Relaxed structures: Ga5As3Te3

One point defect at a time was put into Ga5As3Te3: Ga vacancy (next to 3 As and 1 Te); Te vacancy (3-fold site). The perfect cell has 66 atoms. Its lattice was held, and the atoms relaxed.

Ga5As3Te3 (Pmm2), relaxed in r2SCAN:
{"group": "Pmm2", "cell": {"a": 4.082, "b": 12.305, "c": 5.819}, "sites": [["As", "1c", 0.5, 0, 0.7553], ["As", "2g", 0, 0.161, 0.2538], ["Ga", "1a", 0, 0, 0.999], ["Ga", "2g", 0, 0.3296, 0.0228], ["Ga", "2h", 0.5, 0.1574, 0.497], ["Te", "1b", 0, 0.5, 0.2794], ["Te", "2h", 0.5, 0.3404, 0.7326]]}

Ga5As3Te3 (Pmm2), relaxed in PBEsol:
{"group": "Pmm2", "cell": {"a": 4.059, "b": 12.219, "c": 5.772}, "sites": [["As", "1c", 0.5, 0, 0.7554], ["As", "2g", 0, 0.162, 0.2535], ["Ga", "1a", 0, 0, 0.9998], ["Ga", "2g", 0, 0.3311, 0.0217], ["Ga", "2h", 0.5, 0.1593, 0.4981], ["Te", "1b", 0, 0.5, 0.2895], ["Te", "2h", 0.5, 0.346, 0.7275]]}

A neutral Ga vacancy (next to 3 As and 1 Te) in Ga5As3Te3 (Pmm2), 66-atom cell, relaxed in r2SCAN:
65
Lattice="0 0 11.6376 12.2461 0 0 0 12.3046 0" pbc="T T T"
Ga 4.098 0.094 0.042
Ga 12.23 0.094 0.042
Ga 0.045 3.75 0.091
Ga 4.037 3.75 0.091
Ga 8.164 4 0.14
Ga 0.084 8.395 0.107
Ga 3.998 8.395 0.107
Ga 8.164 8.279 0.177
As 8.164 1.965 1.498
Te 0.597 6.106 1.514
Te 3.485 6.106 1.514
As 8.164 10.344 1.499
As 0.03 10.379 1.525
As 4.052 10.379 1.525
Te 8.164 6.136 1.627
As 0.203 1.924 1.655
As 3.879 1.924 1.655
Ga 6.05 1.919 2.801
Ga 10.278 1.919 2.801
Ga 6.117 10.4 2.908
Ga 10.211 10.4 2.908
Ga 2.041 10.513 3.022
As 2.041 0.271 4.298
Te 2.041 3.859 4.279
Te 6.086 4.161 4.257
Te 10.242 4.161 4.257
Te 6.095 8.117 4.253
Te 10.233 8.117 4.253
Te 2.041 8.168 4.322
As 6.11 0.028 4.398
As 10.218 0.028 4.398
Ga 0.082 0.01 5.746
Ga 4 0.01 5.746
Ga 8.164 0.004 5.795
Ga 0.068 4.037 5.927
Ga 4.014 4.037 5.927
Ga 8.164 4.023 5.888
Ga 8.164 8.255 5.915
Ga 4.088 8.288 5.98
Ga 12.24 8.288 5.98
As 4.098 1.965 7.286
As 8.164 1.99 7.301
As 12.23 1.965 7.286
As 8.164 10.303 7.3
As 4.092 10.361 7.294
As 12.236 10.361 7.294
Te 8.164 6.139 7.417
Te 4.119 6.157 7.452
Te 12.21 6.157 7.452
Ga 2.041 1.864 8.656
Ga 6.112 1.931 8.712
Ga 10.217 1.931 8.712
Ga 2.041 10.446 8.679
Ga 6.112 10.374 8.719
Ga 10.216 10.374 8.719
Te 2.041 4.112 10.021
Te 2.041 8.16 10.003
Te 6.104 4.207 10.118
Te 10.225 4.207 10.118
As 2.041 0.006 10.245
Te 6.099 8.106 10.151
Te 10.229 8.106 10.151
As 6.123 12.302 10.223
As 10.205 12.302 10.223
Ga 8.164 0.013 11.626

A neutral Ga vacancy (next to 3 As and 1 Te) in Ga5As3Te3 (Pmm2), 66-atom cell, relaxed in PBEsol:
65
Lattice="0 0 11.5436 12.1756 0 0 0 12.219 0" pbc="T T T"
Ga 4.067 0.098 0.062
Ga 12.167 0.098 0.062
Ga 0.055 3.745 0.106
Ga 4.004 3.745 0.106
Ga 8.117 3.995 0.133
Ga 0.082 8.295 0.1
Ga 3.976 8.295 0.1
Ga 8.117 8.208 0.152
As 8.117 1.966 1.489
As 0.034 10.285 1.508
As 4.024 10.285 1.508
As 8.117 10.26 1.482
Te 0.578 6.055 1.558
Te 3.48 6.055 1.558
As 0.261 1.92 1.683
As 3.798 1.92 1.683
Te 8.117 6.104 1.657
Ga 5.999 1.925 2.779
Ga 10.235 1.925 2.779
Ga 6.08 10.303 2.887
Ga 10.155 10.303 2.887
Ga 2.029 10.42 3.009
As 2.029 0.334 4.19
Te 2.029 3.806 4.19
Te 6.053 4.19 4.197
Te 10.181 4.19 4.197
Te 6.062 8 4.2
Te 10.172 8 4.2
Te 2.029 8.054 4.267
As 6.073 0.029 4.361
As 10.161 0.029 4.361
Ga 0.098 0.023 5.676
Ga 3.96 0.023 5.676
Ga 8.117 0.004 5.75
Ga 8.117 4.016 5.843
Ga 0.07 4.027 5.868
Ga 3.989 4.027 5.868
Ga 4.066 8.216 5.931
Ga 8.117 8.177 5.874
Ga 12.168 8.216 5.931
As 4.073 1.963 7.219
As 8.117 1.987 7.244
As 12.161 1.963 7.219
As 8.117 10.228 7.242
As 4.061 10.296 7.22
As 12.173 10.296 7.22
Te 4.088 6.108 7.441
Te 8.117 6.091 7.424
Te 12.146 6.108 7.441
Ga 2.029 1.875 8.594
Ga 6.073 1.944 8.649
Ga 10.161 1.944 8.649
Ga 2.029 10.351 8.616
Ga 6.07 10.291 8.651
Ga 10.165 10.291 8.651
Te 2.029 4.148 9.922
Te 2.029 8.034 9.887
Te 6.058 4.234 10.023
Te 10.177 4.234 10.023
Te 6.06 7.994 10.026
Te 10.174 7.994 10.026
As 6.08 0.005 10.15
As 10.155 0.005 10.15
As 2.029 0.006 10.17
Ga 8.117 0.016 11.537

A neutral Te vacancy (3-fold site) in Ga5As3Te3 (Pmm2), 66-atom cell, relaxed in r2SCAN:
65
Lattice="0 0 11.6376 12.2461 0 0 0 12.3046 0" pbc="T T T"
Ga 0.037 0.109 0.078
Ga 4.045 0.109 0.078
Ga 8.164 4.021 0.1
Ga 8.164 8.239 0.128
Ga 0.004 4.003 0.196
Ga 4.078 4.003 0.196
Ga 0.023 8.273 0.18
Ga 4.059 8.273 0.18
As 8.164 1.954 1.454
As 8.164 10.319 1.465
As 0.002 10.375 1.49
As 4.08 10.375 1.49
Te 8.164 6.13 1.615
As 0.129 2.05 1.675
As 3.953 2.05 1.675
Te 0.02 6.148 1.667
Te 4.062 6.148 1.667
Ga 6.117 1.939 2.858
Ga 10.211 1.939 2.858
Ga 6.128 10.391 2.904
Ga 10.201 10.391 2.904
Ga 2.041 10.534 2.89
Ga 2.041 2.487 3.636
Te 6.163 4.181 4.228
Te 10.165 4.181 4.228
Te 2.041 8.235 4.205
Te 6.141 8.122 4.278
Te 10.187 8.122 4.278
As 6.116 0.011 4.412
As 10.212 0.011 4.412
As 2.041 0.106 4.467
Ga 0.27 3.746 5.411
Ga 3.812 3.746 5.411
Ga 8.164 0.004 5.815
Ga 0.025 8.211 5.912
Ga 4.057 8.211 5.912
Ga 0.012 12.242 5.863
Ga 4.07 12.242 5.863
Ga 8.164 4.037 5.961
Ga 8.164 8.297 5.987
Te 0.262 5.865 7.061
Te 3.82 5.865 7.061
As 0.014 1.977 7.246
As 4.068 1.977 7.246
As 8.164 1.982 7.313
As 0.002 10.247 7.329
As 4.08 10.247 7.329
Te 8.164 6.16 7.448
As 8.164 10.354 7.356
Ga 2.041 1.922 8.678
Ga 6.094 1.957 8.688
Ga 10.234 1.957 8.688
Ga 2.041 10.356 8.755
Ga 6.1 10.385 8.76
Ga 10.228 10.385 8.76
Te 2.041 4.155 10.127
Te 6.087 4.197 10.094
Te 10.242 4.197 10.094
Te 2.041 8.086 10.101
Te 6.089 8.113 10.108
Te 10.239 8.113 10.108
As 2.041 0.021 10.236
As 6.081 0.045 10.239
As 10.247 0.045 10.239
Ga 8.164 0.001 11.599

A neutral Te vacancy (3-fold site) in Ga5As3Te3 (Pmm2), 66-atom cell, relaxed in PBEsol:
65
Lattice="0 0 11.5436 12.1756 0 0 0 12.219 0" pbc="T T T"
Ga 0.035 0.119 0.081
Ga 4.023 0.119 0.081
Ga 8.117 4.018 0.1
Ga 8.117 8.157 0.129
Ga 0 3.991 0.199
Ga 4.059 3.991 0.199
Ga 0.02 8.194 0.179
Ga 4.038 8.194 0.179
As 8.117 1.955 1.444
As 8.117 10.234 1.455
As -0.001 10.296 1.47
As 4.059 10.296 1.47
As 0.154 2.045 1.674
As 3.905 2.045 1.674
Te 0.016 6.107 1.713
Te 4.043 6.107 1.713
Te 8.117 6.088 1.67
Ga 6.074 1.957 2.841
Ga 10.16 1.957 2.841
Ga 6.089 10.299 2.89
Ga 10.145 10.299 2.89
Ga 2.029 10.458 2.861
Ga 2.029 2.49 3.609
Te 2.029 8.132 4.117
Te 6.133 4.227 4.176
Te 10.101 4.227 4.176
Te 6.107 7.999 4.221
Te 10.127 7.999 4.221
As 6.077 0.018 4.379
As 10.157 0.018 4.379
As 2.029 0.116 4.43
Ga 0.295 3.694 5.298
Ga 3.764 3.694 5.298
Ga 8.117 0.005 5.771
Ga 0.038 8.141 5.849
Ga 4.021 8.141 5.849
Ga 0.012 12.161 5.827
Ga 4.046 12.161 5.827
Ga 8.117 4.028 5.913
Ga 8.117 8.221 5.943
Te 0.368 5.797 7.007
Te 3.691 5.797 7.007
As 0.01 1.991 7.183
As 4.049 1.991 7.183
As 8.117 1.979 7.255
As 0.002 10.161 7.271
As 4.056 10.161 7.271
As 8.117 10.276 7.3
Te 8.117 6.117 7.451
Ga 2.029 1.93 8.609
Ga 6.059 1.968 8.625
Ga 10.175 1.968 8.625
Ga 2.029 10.265 8.695
Ga 6.066 10.293 8.702
Ga 10.169 10.293 8.702
Te 2.029 4.179 10.033
Te 6.048 4.232 9.992
Te 10.186 4.232 9.992
Te 2.029 7.972 9.998
Te 6.054 7.998 10.005
Te 10.18 7.998 10.005
As 2.029 0.026 10.155
As 6.045 0.05 10.16
As 10.19 0.05 10.16
Ga 8.117 0 11.512
